Crystal record: Cu2In2B (Immm)

Cu2In2B was modelled from Ir2In2B (Immm; itself a constructed crystal) by replacing Ir by Cu.

How was it computed?
Structure relaxed by r2SCAN in a DFT program. Relaxed separately: the hybrid HSE06, PBEsol and the machine-learned potential PET-MAD-S 1.6.

Computing times, on virtual CPUs of a shared AMD EPYC server
Method | k-points | One run
r2SCAN | 12×12×12 | 89 s on 1 CPU
PBEsol | 12×12×12 | 57 s on 1 CPU
r2SCAN+SOC | 12×12×12 | 91 s on 2 CPUs
HSE06 | 10×10×10 | 44 s on 8 CPUs
PET-MAD-S 1.6 | n/a | under 1 s on 1 CPU
One run is the wall time to compute the 5-atom cell from scratch, at fixed geometry with those k-points, plus any analysis of its bands, orbitals and charges, which differs between methods.

The cell's proportions changed by 25% as it relaxed. A machine-learned potential finds that this structure, once disturbed, distorts and gains at least 74 meV per atom. HSE06 tends to make a metal's bands too wide and its moments too large, so a GGA is often nearer to measurement. The density of states is a broadened average over interpolated bands, and can be 20% or more from the value at the Fermi level itself.

Where are the atoms?
The crystal is orthorhombic (Immm). Its primitive cell in POSCAR format:
Cu2In2B
1.0
-1.8293 2.4648 4.2184
1.8293 -2.4648 4.2184
1.8293 2.4648 -4.2184
B In Cu
1 2 2
Direct
0 0.5 0.5
0.3073 0.3073 0
0.6927 0.6927 0
0.2378 0 0.2378
0.7622 0 0.7622

What does the calculation predict?
Property | r2SCAN | HSE06 | PBEsol | PET-MAD-S 1.6
Formation energy (eV/atom) | 0.357 | 0.403 | 0.343 | 0.375
Volume per atom (Å³) | 15.22 | 15.55 | 14.94 | 15.23
Bulk modulus (GPa) | n/a | n/a | 99 | 84
Density of states at E_F (states/eV per atom) | 0.34 | 0.31 | 0.36 | n/a
Highest phonon at Γ (cm⁻¹) | n/a | n/a | 462 | 454

It has no band gap in r2SCAN. It has none in HSE06 either.

What is known of its stability?
At 0 K, PET-MAD-S 1.6 finds it unstable, with imaginary vibration in a supercell of 40 atoms (down to 68i cm⁻¹). In r2SCAN it is unstable against its elements.